Relaxed surfaces of LiReO3 (R3c)

Miller indices refer to the conventional cell with roughly a = 5.1 Å, c = 13.4 Å. A slab's termination, or an adsorbate's site, needn't be the most stable one. Unless it was free, the lattice is the bulk crystal's, which may come from another functional.

A (01-12) slab with H added as an adsorbate (HLi4O12Re4, net moment 0.3 μB), relaxed in r2SCAN with the first 10 atoms held:
21
Lattice="5.0656 0 0 0 5.3915 0 0 0 20.744" pbc="T T F"
Li 2.249 1.341 6.221
Li 0.284 4.037 6.221
O 0.575 0.54 6.369
O 1.957 3.235 6.369
O 3.493 1.604 7.706
O 4.105 4.299 7.706
Re 5.064 0.567 8.109
Re 2.534 3.263 8.109
O 0.994 2.158 8.568
O 1.539 4.854 8.568
Li 2.535 0.791 9.677
Li 0.041 3.607 9.714
O 4.506 0.339 9.865
O 3.125 3.054 9.962
O 1.364 1.496 11.626
Re 2.534 2.993 11.744
O 1.072 4.165 11.652
Re 5.002 0.296 12.009
O 3.868 1.77 12.187
O 3.607 4.463 12.188
H 0.395 0.288 13.596

A (01-12) slab with NH2 added as an adsorbate (H2Li4NO12Re4, net moment 1 μB), relaxed in r2SCAN with the first 10 atoms held:
23
Lattice="5.0656 0 0 0 5.3915 0 0 0 20.744" pbc="T T F"
Li 2.249 1.341 6.221
Li 0.284 4.037 6.221
O 0.575 0.54 6.369
O 1.957 3.235 6.369
O 3.493 1.604 7.706
O 4.105 4.299 7.706
Re 5.064 0.567 8.109
Re 2.534 3.263 8.109
O 0.994 2.158 8.568
O 1.539 4.854 8.568
Li 2.529 0.782 9.703
Li 0.076 3.587 9.707
O 4.53 0.386 9.916
O 3.193 3.052 9.944
O 1.041 4.19 11.405
O 1.403 1.532 11.592
Re 2.551 3.028 11.708
Re 5.029 0.317 11.94
O 3.907 1.781 12.167
O 3.584 4.482 12.217
N 0.592 0.185 13.772
H 1.515 0.502 14.039
H 0.226 4.893 14.42
